Relaxed point defects in Zn8Se7S (F-43m)

Each is one defect in a periodic cell, named by the atoms that it adds and removes. Nearby atoms may have rearranged, and its site needn't be the most stable one. Unless it was free, the lattice is the bulk crystal's, which may come from another functional.

As in place of one Se atom (AsS8Se55Zn64, charge -1), relaxed in r2SCAN:
128
Lattice="-11.2632 0 11.2632 0 11.2632 11.2632 -11.2632 11.2632 0" pbc="T T T"
Se -2.816 2.817 0.002
Se -5.632 5.633 0
Se -8.446 8.452 0.006
Se -2.816 0.004 2.815
Se -5.627 2.817 2.816
Se 0 2.817 2.816
Se -8.449 5.641 2.815
Se -2.816 5.63 2.816
Se -11.259 8.447 2.811
Se -8.456 11.248 2.827
Zn -4.261 4.264 4.265
Zn -6.997 7.007 4.261
Zn -9.894 9.894 4.253
Zn -12.627 12.633 4.261
Se -5.633 0.001 5.631
Se -8.449 2.817 5.639
Se -2.816 2.818 5.629
Se -11.263 5.632 5.63
S -5.631 5.635 5.633
Se -14.079 8.447 5.636
Se -8.448 8.448 5.626
Se -2.818 8.454 5.634
S -11.265 11.264 5.632
Se -5.647 11.258 5.637
Se -8.457 14.071 5.649
Zn -6.996 4.259 7.008
Zn -9.85 7.038 7.04
Zn -4.256 7.003 7.002
Zn -12.634 9.896 6.997
Zn -7.032 9.853 7.04
Zn -9.894 12.639 6.999
Zn -12.671 15.489 7.045
Zn -15.488 12.674 7.051
Se -11.258 2.813 8.445
Se -14.079 5.639 8.445
Se -8.446 5.627 8.447
Se -2.816 5.638 8.449
Se -16.892 8.448 8.447
Se -11.269 8.449 8.446
Se -5.622 8.448 8.447
Se -0.006 8.449 8.448
Se -14.079 11.259 8.448
Se -8.448 11.269 8.448
Se -11.259 14.085 8.449
Se -8.446 16.892 8.445
Se -8.447 0.007 8.45
Se -16.9 14.081 8.456
Zn -9.893 4.25 9.896
Zn -12.634 6.997 9.896
Zn -7.03 7.037 9.856
Zn -15.536 9.897 9.898
Zn -9.85 9.853 9.855
Zn -4.256 9.891 9.89
Zn -18.263 12.628 9.919
Zn -6.997 12.633 9.887
Zn -12.677 12.684 9.858
Zn -15.482 15.485 9.879
Zn -9.896 15.531 9.892
Zn -12.633 18.262 9.895
Se -8.455 2.827 11.247
Se -11.26 0.003 11.264
S -11.264 5.633 11.262
Se -5.643 5.637 11.258
Se -14.078 8.45 11.256
Se -8.446 8.449 11.268
Se -2.816 8.447 11.258
S -16.887 11.253 11.252
Se -11.262 11.265 11.263
S -5.631 11.263 11.261
Se -14.071 14.073 11.264
Se -8.449 14.081 11.255
S -11.264 16.898 11.261
Zn -12.626 4.26 12.633
Zn -9.894 6.998 12.641
Zn -18.262 9.918 12.629
Zn -6.996 9.886 12.634
Zn -4.261 12.628 12.63
Zn -12.654 15.53 12.627
Zn -9.896 18.265 12.626
Zn -15.487 7.05 12.676
Zn -12.676 9.855 12.685
Zn -21.089 12.672 12.674
Zn -15.589 12.69 12.691
Zn -9.859 12.676 12.678
Zn -18.259 15.43 12.729
Zn -7.045 15.484 12.673
Zn -15.482 18.278 12.671
Zn -12.671 21.112 12.668
Se -8.457 5.65 14.071
Se -11.258 8.45 14.083
Se -16.901 8.457 14.079
Se -14.071 11.264 14.069
Se -8.449 11.257 14.079
As -16.896 14.077 14.078
Se -11.278 14.081 14.078
Se -14.072 16.895 14.085
Se -16.9 19.702 14.078
Zn -18.26 12.727 15.431
Zn -12.672 7.045 15.49
Zn -15.484 9.879 15.485
Zn -9.898 9.891 15.533
Zn -12.656 12.628 15.529
Zn -7.046 12.671 15.486
Zn -21.09 15.484 15.485
Zn -15.591 15.466 15.464
Zn -9.859 15.479 15.48
Zn -18.264 18.239 15.53
Zn -12.677 18.299 15.472
Zn -15.488 21.106 15.482
Se -11.261 5.633 16.893
Se -8.448 8.447 16.89
S -11.266 11.264 16.895
Se -14.072 14.09 16.892
S -16.889 16.906 16.904
Zn -18.263 15.529 18.24
Zn -12.633 9.894 18.263
Zn -9.897 12.624 18.266
Zn -15.484 12.672 18.276
Zn -12.677 15.47 18.3
Zn -21.116 18.304 18.306
Zn -15.537 18.258 18.259
Zn -18.31 21.113 18.308
Se -14.081 11.262 19.705
Se -16.901 14.08 19.701
Zn -12.671 12.667 21.112
Zn -15.488 15.481 21.106
Zn -18.309 18.307 21.114
Zn -21.115 21.115 21.116

As in place of one Se atom (AsS8Se55Zn64, charge +1), relaxed in r2SCAN:
128
Lattice="-11.2632 0 11.2632 0 11.2632 11.2632 -11.2632 11.2632 0" pbc="T T T"
Se -2.815 0.02 2.806
Se -5.62 2.825 2.806
Se -8.437 5.643 2.81
Se -11.251 8.465 2.794
Zn -4.251 4.273 4.239
Zn -6.96 7 4.209
Zn -12.628 12.67 4.209
Zn -10.143 9.665 4.546
Se -8.443 2.821 5.622
Se -2.793 2.836 5.597
S -5.617 5.652 5.606
Se -2.801 8.444 5.647
Se -8.391 8.467 5.617
S -11.268 11.314 5.643
Se -11.257 16.897 5.639
Se -5.536 11.182 5.78
Se -8.505 14.154 5.768
Zn -6.99 4.274 6.967
Zn -4.252 6.996 7.002
Zn -9.848 7.053 7.02
Zn -12.638 9.892 7.001
Zn -15.467 12.686 7.002
Zn -12.673 15.491 7.046
Zn -7.033 9.825 7.142
Zn -9.907 12.637 7.091
Se -5.612 2.839 8.402
Se -8.432 5.661 8.398
Se -11.26 8.455 8.427
Se -14.048 11.282 8.405
Se -5.604 8.413 8.496
Se -2.762 11.246 8.506
Se -8.444 11.269 8.485
Se -11.283 14.098 8.489
Se -5.63 14.093 8.478
Se -14.076 16.904 8.462
Se -8.464 16.939 8.503
Se -11.265 19.717 8.46
Zn -9.955 4.329 9.777
Zn -15.457 9.834 9.776
Zn -18.254 12.63 9.802
Zn -12.626 6.996 9.872
Zn -7.04 7.008 9.887
Zn -9.859 9.841 9.871
Zn -4.25 9.89 9.915
Zn -6.991 12.637 9.922
Zn -12.692 12.674 9.886
Zn -15.483 15.478 9.86
Zn -9.9 15.536 9.918
Zn -12.63 18.267 9.9
Se -8.49 2.884 11.045
S -16.824 11.214 11.055
S -11.267 5.642 11.233
Se -14.061 8.437 11.225
Se -14.062 2.823 11.27
Se -16.883 5.645 11.265
Se -8.444 8.443 11.271
Se -19.689 8.503 11.302
Se -22.464 11.282 11.298
Se -11.263 11.262 11.267
S -5.622 11.266 11.267
Se -14.114 14.062 11.3
Se -8.446 14.088 11.263
Se -16.913 16.849 11.297
S -11.271 16.907 11.29
Se -14.071 19.705 11.285
Zn -18.129 9.958 12.524
Zn -12.615 4.272 12.62
Zn -9.901 6.996 12.618
Zn -7.004 9.901 12.623
Zn -15.59 12.53 12.572
Zn -4.262 12.646 12.623
Zn -21.026 12.789 12.576
Zn -18.392 15.4 12.624
Zn -12.626 15.489 12.621
Zn -9.854 18.259 12.62
Zn -15.463 7.049 12.663
Zn -12.668 9.832 12.663
Zn -9.847 12.67 12.669
Zn -7.029 15.487 12.665
Zn -15.527 18.308 12.662
Zn -12.677 21.159 12.657
As -17.355 13.589 13.833
Se -19.158 11.783 13.865
Se -8.455 5.626 14.047
Se -14.077 11.255 14.048
Se -22.484 14.087 14.047
Se -14.06 5.636 14.066
Se -11.258 8.437 14.069
Se -16.881 8.484 14.051
Se -5.641 8.459 14.071
Se -8.446 11.26 14.073
Se -11.262 14.083 14.077
Se -14.113 16.867 14.063
Zn -12.665 7.038 15.487
Zn -15.442 9.845 15.474
Zn -9.901 9.892 15.505
Zn -12.624 12.606 15.476
Zn -7.038 12.677 15.468
Zn -21.111 15.505 15.473
Zn -9.845 15.487 15.481
Zn -18.301 18.279 15.473
Zn -12.68 18.297 15.465
Zn -15.48 21.119 15.472
Zn -15.339 15.749 15.798
Zn -18.083 12.858 15.984
Se -8.459 8.44 16.866
S -11.277 11.261 16.872
Se -5.623 11.268 16.874
Se -14.096 14.033 16.88
S -16.949 16.917 16.908
Se -11.267 16.904 16.875
Se -14.073 19.708 16.881
Zn -9.903 12.629 18.228
Zn -12.621 9.893 18.265
Zn -12.684 15.484 18.281
Zn -21.119 18.314 18.307
Zn -15.523 18.272 18.261
Zn -18.306 21.111 18.263
Zn -15.439 12.665 18.415
Zn -18.282 15.57 18.363
Se -8.459 11.258 19.659
Se -11.285 14.075 19.659
Se -14.08 16.899 19.687
Se -16.903 19.69 19.666
Zn -15.465 15.496 21.13
Zn -21.099 21.124 21.106
Zn -12.626 12.684 21.151
Zn -18.295 18.339 21.151

As in place of one Se atom (AsS8Se55Zn64, atomic moments summing to 0.7 μB), relaxed in r2SCAN:
128
Lattice="-11.2632 0 11.2632 0 11.2632 11.2632 -11.2632 11.2632 0" pbc="T T T"
Se -2.813 2.818 0.01
Se -5.631 5.632 0
Se -2.813 0.009 2.818
Se -5.626 2.817 2.816
Se -8.449 5.635 2.816
Se -2.813 5.625 2.815
Se -5.635 8.446 2.816
Se -11.255 8.451 2.817
Zn -4.261 4.26 4.263
Zn -6.999 6.995 4.261
Zn -9.89 9.894 4.261
Zn -12.627 12.635 4.258
Se -5.631 -0.001 5.632
Se -8.449 2.817 5.634
Se -2.813 2.816 5.624
Se -11.264 5.636 5.63
S -5.631 5.632 5.629
Se -8.447 8.45 5.622
Se -2.802 8.434 5.64
Se -14.073 8.458 5.642
S -11.254 11.273 5.628
Se -5.601 11.238 5.657
Zn -7.001 4.261 7
Zn -9.857 7.04 7.041
Zn -4.26 6.992 7
Zn -12.625 9.9 7
Zn -9.878 12.631 6.989
Zn -15.487 12.674 7.041
Zn -12.669 15.481 7.035
Zn -7.047 9.839 7.051
Se -11.259 2.816 8.447
Se -5.639 2.817 8.446
Se -8.451 5.631 8.442
Se -0.005 8.444 8.448
Se -16.894 8.451 8.45
Se -11.269 8.453 8.448
Se -5.618 8.45 8.445
Se -14.079 11.263 8.447
Se -8.447 11.277 8.445
Se -11.256 14.078 8.447
Se -5.634 14.08 8.449
Se -14.073 16.893 8.447
Se -14.076 5.642 8.452
Se -2.806 11.256 8.457
Se -8.454 16.885 8.451
Zn -7.051 7.052 9.843
Zn -9.898 4.26 9.892
Zn -12.629 6.997 9.898
Zn -15.524 9.883 9.889
Zn -9.859 9.856 9.853
Zn -4.259 9.894 9.901
Zn -18.281 12.635 9.894
Zn -6.997 12.634 9.899
Zn -12.689 12.673 9.863
Zn -15.488 15.483 9.857
Zn -9.897 15.524 9.902
Zn -12.631 18.26 9.897
Se -8.451 2.834 11.245
Se -5.635 5.659 11.239
S -16.917 11.236 11.237
S -11.264 5.637 11.263
Se -14.079 8.448 11.259
Se -8.454 8.459 11.266
Se -22.515 11.268 11.271
Se -11.27 11.273 11.265
S -5.631 11.267 11.265
Se -14.119 14.066 11.3
Se -8.45 14.08 11.261
S -11.274 16.887 11.269
Se -14.073 19.712 11.262
Se -8.458 19.7 11.267
Zn -12.624 4.261 12.633
Zn -9.896 7.003 12.63
Zn -18.27 9.878 12.626
Zn -7 9.893 12.633
Zn -4.261 12.63 12.634
Zn -12.652 15.524 12.644
Zn -9.902 18.255 12.635
Zn -15.483 7.037 12.676
Zn -12.676 9.85 12.674
Zn -15.62 12.581 12.661
Zn -21.093 12.684 12.67
Zn -9.857 12.675 12.68
Zn -18.253 15.468 12.674
Zn -7.042 15.482 12.675
Zn -15.481 18.299 12.678
Zn -12.669 21.119 12.676
Se -11.259 2.818 14.078
Se -8.447 5.652 14.061
Se -11.261 8.451 14.078
Se -5.637 8.451 14.079
Se -19.694 11.26 14.076
Se -14.086 11.265 14.074
Se -8.449 11.26 14.078
As -16.889 14.123 14.071
Se -11.279 14.079 14.08
Se -14.089 16.888 14.094
Zn -12.663 7.031 15.482
Zn -15.464 9.836 15.484
Zn -9.901 9.896 15.525
Zn -18.222 12.618 15.481
Zn -12.655 12.636 15.529
Zn -7.043 12.671 15.485
Zn -21.09 15.487 15.468
Zn -15.602 15.508 15.536
Zn -9.858 15.48 15.484
Zn -18.269 18.259 15.525
Zn -12.679 18.304 15.486
Zn -15.484 21.113 15.484
Se -8.454 8.452 16.886
S -11.272 11.267 16.888
Se -19.668 14.078 16.871
Se -14.079 14.097 16.894
Se -22.512 16.885 16.89
S -16.899 16.928 16.922
Zn -12.628 9.893 18.263
Zn -9.902 12.63 18.258
Zn -15.46 12.682 18.311
Zn -18.255 15.534 18.267
Zn -12.673 15.48 18.308
Zn -21.114 18.303 18.304
Zn -15.521 18.273 18.275
Zn -18.309 21.114 18.303
Se -8.455 11.269 19.703
Zn -12.665 12.672 21.124
Zn -15.481 15.483 21.118
Zn -18.307 18.3 21.116
Zn -21.117 21.114 21.116
